Relaxed structures: R-3m AgScO2(01-12) on P-3m1 MgI2(01-11)

6 cells of AgScO2(01-12) on 4 of MgI2(01-11), with [2-1-10] along [10-1-1]; the film is strained by +4.5% and −0.5% in the plane and −1.2% along its normal. The learned potential PET-MAD placed the film on the substrate, for up to three pairs of terminations. DFT then relaxed up to 6 Å on each side of the interface, with the rest of the substrate held and the rest of the film rigid, and the same atoms of each slab alone.

The interface (42 Ag, 48 I, 24 Mg, 84 O and 42 Sc atoms), relaxed in r2SCAN+rVV10:
240
Lattice="6.233 7.7549 0 -10.3883 7.7549 0 0 0 50.4" pbc="T T F"
I -2.082 2.496 7.291
I -8.315 10.251 7.291
I -4.16 10.251 7.291
I -0.004 10.251 7.291
Mg -0.005 0.804 8.102
Mg -6.238 8.559 8.102
Mg -2.083 8.559 8.102
Mg 2.072 8.559 8.102
I -8.312 6.412 8.187
I -4.156 6.412 8.187
I -0.001 6.412 8.187
I 4.154 6.412 8.187
I 0.002 0.995 10.923
I -6.231 8.75 10.923
I -2.075 8.75 10.923
I 2.08 8.75 10.923
Mg -8.31 6.682 11.084
Mg -4.155 6.682 11.084
Mg 0 6.682 11.084
Mg 4.155 6.682 11.084
I -6.231 4.665 11.367
I -2.076 4.665 11.367
I 2.079 4.665 11.367
I -4.154 12.421 11.367
I -8.311 7.042 13.985
I -4.155 7.042 13.985
I 0 7.042 13.985
I 4.155 7.042 13.985
Mg -6.233 5.01 14.275
Mg -2.078 5.01 14.275
Mg 2.078 5.01 14.275
Mg -4.155 12.765 14.275
I 0 2.978 14.564
I -6.233 10.733 14.564
I -2.078 10.733 14.564
I 2.078 10.733 14.564
I -6.233 5.372 17.173
I -2.078 5.372 17.173
I 2.078 5.372 17.173
I -4.155 13.127 17.173
Mg -4.155 3.34 17.463
Mg 0 3.34 17.463
Mg -6.233 11.095 17.463
Mg -2.078 11.095 17.463
I -8.311 9.063 17.752
I -4.155 9.063 17.752
I 0 9.063 17.752
I 4.155 9.063 17.752
I 0.004 3.661 20.349
I -4.182 3.688 20.407
I -2.036 11.401 20.428
I -6.232 11.486 20.385
Mg -4.211 9.418 20.644
Mg 0.053 9.366 20.592
Mg -2.135 1.628 20.686
Mg -8.277 9.431 20.677
I -2.09 7.388 20.763
I -4.154 15.139 20.756
I -6.251 7.441 21.022
I 2.015 7.384 21.048
I -2.088 1.909 23.544
Mg -2.189 7.532 23.534
Mg 6.162 7.747 23.516
I -4.057 9.705 23.557
I -8.328 9.816 23.728
I -0.378 5.445 23.855
I -2.193 13.68 24.034
I 0.017 9.439 24.117
I -4.231 5.614 24.165
I 4.266 5.669 24.205
Mg -6.137 7.747 24.279
Mg 1.806 7.027 24.417
O -6.064 8.014 26.233
O 1.395 6.836 26.34
O 3.397 9.255 26.692
O -3.883 10.528 26.718
O -0.702 4.067 26.81
O -1.757 13.07 27.03
Sc -2.594 3.477 27.136
Sc -0.553 6.055 27.093
Ag -4.361 6.865 27.059
Sc -7.888 7.315 27.142
Ag 5.024 8.101 27.147
Sc 1.487 8.768 27.141
Sc -5.785 9.974 27.128
Ag 0.911 2.9 27.193
Ag 2.93 5.581 27.164
Ag -2.258 9.359 27.165
Sc -3.676 12.492 27.15
Ag -0.108 11.971 27.279
O -2.626 5.681 27.544
O -3.708 14.676 27.534
O -0.586 8.192 27.562
O -7.842 9.462 27.576
O 1.545 10.827 27.571
O -5.836 12.048 27.582
O -0.356 5.954 29.109
O -7.662 7.239 29.149
O 1.675 8.529 29.132
O -5.602 9.77 29.117
O -2.467 3.362 29.152
O -3.56 12.382 29.17
Sc -2.41 5.45 29.613
Sc -0.354 8.03 29.627
Sc -7.639 9.307 29.636
Sc 1.743 10.623 29.65
Sc -5.563 11.892 29.636
Sc -3.472 14.467 29.637
Ag -0.843 2.187 29.69
Ag 1.249 4.777 29.669
Ag -6.024 6.081 29.682
Ag 3.305 7.362 29.672
Ag -3.965 8.619 29.655
Ag -1.901 11.232 29.699
O 0.775 1.004 30.199
O 2.857 3.596 30.203
O -4.393 4.913 30.195
O 4.93 6.194 30.195
O -2.324 7.482 30.195
O -0.248 10.077 30.197
O -2.074 5.164 31.69
O 0.004 7.749 31.69
O -7.268 9.042 31.69
O 2.082 10.334 31.69
O -5.19 11.627 31.69
O -3.113 14.212 31.69
Ag -0.447 3.975 32.25
Sc -4.083 4.619 32.252
Ag 1.631 6.56 32.25
Sc -2.005 7.204 32.252
Ag -5.641 7.853 32.25
Sc -9.277 8.497 32.252
Ag 3.709 9.145 32.25
Sc 0.073 9.789 32.252
Ag -3.563 10.438 32.25
Sc -7.199 11.082 32.252
Ag -1.486 13.023 32.25
Sc -5.121 13.667 32.252
O 1.175 2.784 32.812
O 3.253 5.369 32.812
O -4.019 6.662 32.812
O 5.331 7.954 32.812
O -1.941 9.246 32.812
O 0.136 11.832 32.812
O -3.749 4.347 34.312
O -1.672 6.932 34.312
O -8.944 8.225 34.312
O 0.406 9.517 34.312
O -6.866 10.81 34.312
O -4.788 13.395 34.312
Sc 1.514 2.51 34.874
Ag -2.122 3.158 34.872
Sc 3.591 5.095 34.874
Ag -0.045 5.743 34.872
Sc -3.681 6.387 34.874
Ag -7.317 7.036 34.872
Sc 5.669 7.68 34.874
Ag 2.033 8.328 34.872
Sc -1.603 8.972 34.874
Ag -5.239 9.621 34.872
Sc 0.475 11.557 34.874
Ag -3.161 12.206 34.872
O -0.5 1.967 35.434
O 1.577 4.552 35.434
O -5.695 5.844 35.434
O 3.655 7.137 35.434
O -3.617 8.43 35.434
O -1.539 11.014 35.434
O -3.348 6.115 36.934
O -1.27 8.7 36.934
O -8.542 9.993 36.934
O 0.808 11.285 36.934
O -6.464 12.578 36.934
O -4.386 15.163 36.934
Sc -0.162 1.693 37.496
Sc 1.915 4.278 37.496
Ag -1.72 4.926 37.494
Sc -5.356 5.57 37.496
Sc 3.993 6.863 37.496
Ag 0.357 7.511 37.494
Sc -3.279 8.155 37.496
Ag -6.915 8.804 37.494
Ag 2.435 10.096 37.494
Sc -1.201 10.74 37.496
Ag -4.837 11.389 37.494
Ag -2.759 13.974 37.494
O -0.099 3.735 38.056
O 1.979 6.32 38.056
O -5.293 7.612 38.056
O 4.057 8.905 38.056
O -3.215 10.197 38.056
O -1.137 12.783 38.056
O 0.142 1.429 39.549
O 2.219 4.014 39.549
O -5.053 5.306 39.549
O 4.297 6.599 39.549
O -2.975 7.891 39.549
O -0.897 10.476 39.549
Ag -3.422 4.138 40.041
Ag -1.344 6.723 40.041
Ag -8.616 8.015 40.041
Ag 0.734 9.308 40.041
Ag -6.538 10.6 40.041
Ag -4.46 13.185 40.041
Sc 0.253 3.468 40.121
Sc 2.33 6.053 40.121
Sc -4.942 7.345 40.121
Sc 4.408 8.638 40.121
Sc -2.864 9.93 40.121
Sc -0.786 12.515 40.121
O -1.791 2.981 40.587
O 0.286 5.566 40.587
O -6.986 6.859 40.587
O 2.364 8.151 40.587
O -4.908 9.444 40.587
O -2.83 12.029 40.587
O 0.463 3.295 42.195
O 2.541 5.88 42.195
O -4.731 7.173 42.195
O 4.619 8.465 42.195
O -2.653 9.758 42.195
O -0.575 12.343 42.195
Sc -1.666 2.883 42.591
Sc 0.411 5.468 42.591
Ag -3.065 5.99 42.589
Sc -6.86 6.76 42.591
Sc 2.489 8.053 42.591
Ag -0.987 8.575 42.589
Sc -4.783 9.345 42.591
Ag -8.259 9.868 42.589
Ag 1.091 11.16 42.589
Sc -2.705 11.93 42.591
Ag -6.181 12.453 42.589
Ag -4.103 15.037 42.589
O -1.448 4.831 43.113
O 0.629 7.416 43.113
O -6.642 8.708 43.113
O 2.707 10.001 43.113
O -4.565 11.293 43.113
O -2.487 13.878 43.113

The strained slab of R-3m AgScO2(01-12) alone (42 Ag, 84 O and 42 Sc atoms), relaxed in r2SCAN+rVV10:
168
Lattice="6.233 7.7549 0 -10.3883 7.7549 0 0 0 30.24" pbc="T T F"
O -0.749 4.093 6.886
O 1.329 6.677 6.886
O -5.943 7.97 6.887
O 3.407 9.262 6.886
O -3.866 10.555 6.886
O -1.788 13.139 6.886
Ag 0.862 2.937 7.428
Sc -2.607 3.457 7.402
Ag 2.94 5.521 7.428
Sc -0.529 6.043 7.402
Ag -4.332 6.814 7.428
Sc -7.801 7.335 7.402
Ag 5.019 8.106 7.428
Sc 1.549 8.628 7.402
Ag -2.254 9.398 7.428
Sc -5.724 9.92 7.402
Ag -0.176 11.983 7.428
Sc -3.645 12.504 7.402
O -2.67 5.626 7.796
O -0.593 8.211 7.796
O -7.864 9.504 7.796
O 1.485 10.796 7.796
O -5.787 12.089 7.796
O -3.708 14.674 7.795
O -2.487 3.355 9.406
O -0.409 5.939 9.406
O -7.681 7.232 9.406
O 1.669 8.524 9.406
O -5.603 9.817 9.406
O -3.525 12.402 9.406
Sc -2.454 5.454 9.871
Ag -6.054 6.071 9.95
Sc -0.376 8.038 9.872
Sc -7.647 9.331 9.872
Sc 1.702 10.623 9.872
Sc -5.57 11.916 9.872
Sc -3.492 14.501 9.872
Ag -0.859 2.195 9.951
Ag 1.218 4.779 9.95
Ag 3.295 7.363 9.95
Ag -3.976 8.656 9.95
Ag -1.898 11.242 9.95
O 0.772 1.029 10.444
O 2.85 3.614 10.444
O -4.422 4.906 10.444
O 4.927 6.199 10.444
O -2.345 7.492 10.444
O -0.267 10.076 10.444
O -2.096 5.179 11.937
O -0.018 7.764 11.937
O -7.29 9.057 11.937
O 2.06 10.35 11.937
O -5.212 11.642 11.937
O -3.134 14.227 11.937
Ag -0.469 3.99 12.497
Sc -4.104 4.634 12.499
Ag 1.609 6.575 12.497
Sc -2.027 7.219 12.499
Ag -5.663 7.868 12.497
Sc -9.299 8.512 12.499
Ag 3.687 9.16 12.497
Sc 0.051 9.804 12.499
Ag -3.585 10.453 12.497
Sc -7.221 11.097 12.499
Ag -1.507 13.038 12.497
Sc -5.143 13.682 12.499
O 1.153 2.799 13.059
O 3.231 5.384 13.059
O -4.041 6.677 13.059
O 5.309 7.969 13.059
O -1.963 9.262 13.059
O 0.115 11.847 13.059
O -3.771 4.362 14.559
O -1.694 6.947 14.559
O -8.965 8.24 14.559
O 0.384 9.533 14.559
O -6.888 10.825 14.559
O -4.81 13.41 14.559
Sc 1.492 2.525 15.12
Ag -2.144 3.173 15.118
Sc 3.569 5.11 15.12
Ag -0.067 5.758 15.118
Sc -3.702 6.402 15.12
Ag -7.338 7.051 15.118
Sc 5.647 7.695 15.12
Ag 2.011 8.343 15.118
Sc -1.625 8.987 15.12
Ag -5.261 9.636 15.118
Sc 0.453 11.572 15.12
Ag -3.183 12.221 15.118
O -0.522 1.982 15.681
O 1.555 4.567 15.681
O -5.716 5.86 15.681
O 3.633 7.152 15.681
O -3.639 8.445 15.681
O -1.561 11.03 15.681
O -3.369 6.13 17.18
O -1.292 8.715 17.18
O -8.564 10.008 17.18
O 0.786 11.3 17.18
O -6.486 12.593 17.18
O -4.408 15.178 17.18
Sc -0.184 1.708 17.742
Sc 1.894 4.293 17.742
Ag -1.742 4.941 17.74
Sc -5.378 5.585 17.742
Sc 3.971 6.878 17.742
Ag 0.335 7.526 17.74
Sc -3.301 8.17 17.742
Ag -6.936 8.819 17.74
Ag 2.413 10.111 17.74
Sc -1.223 10.755 17.742
Ag -4.859 11.404 17.74
Ag -2.781 13.989 17.74
O -0.12 3.75 18.302
O 1.957 6.335 18.302
O -5.314 7.628 18.302
O 4.035 8.92 18.302
O -3.237 10.213 18.302
O -1.159 12.798 18.302
O 0.12 1.444 19.796
O 2.197 4.029 19.796
O -5.074 5.322 19.796
O 4.275 6.614 19.796
O -2.997 7.907 19.796
O -0.919 10.491 19.796
Ag -3.443 4.153 20.287
Ag -1.366 6.738 20.287
Ag -8.638 8.03 20.287
Ag 0.712 9.323 20.287
Ag -6.56 10.615 20.287
Ag -4.482 13.2 20.287
Sc 0.231 3.483 20.367
Sc 2.308 6.068 20.367
Sc -4.963 7.36 20.367
Sc 4.386 8.653 20.367
Sc -2.886 9.945 20.367
Sc -0.808 12.53 20.367
O -1.813 2.997 20.834
O 0.264 5.581 20.834
O -7.007 6.874 20.834
O 2.342 8.166 20.834
O -4.93 9.459 20.834
O -2.852 12.044 20.834
O 0.442 3.31 22.442
O 2.519 5.895 22.442
O -4.753 7.188 22.442
O 4.597 8.48 22.442
O -2.675 9.773 22.442
O -0.597 12.358 22.442
Sc -1.688 2.898 22.837
Sc 0.39 5.483 22.837
Ag -3.086 6.005 22.836
Sc -6.882 6.775 22.837
Sc 2.467 8.068 22.837
Ag -1.009 8.59 22.836
Sc -4.804 9.36 22.837
Ag -8.281 9.883 22.836
Ag 1.069 11.175 22.836
Sc -2.727 11.945 22.837
Ag -6.203 12.468 22.836
Ag -4.125 15.053 22.836
O -1.47 4.846 23.359
O 0.608 7.431 23.359
O -6.664 8.723 23.359
O 2.685 10.016 23.359
O -4.587 11.308 23.359
O -2.509 13.893 23.359
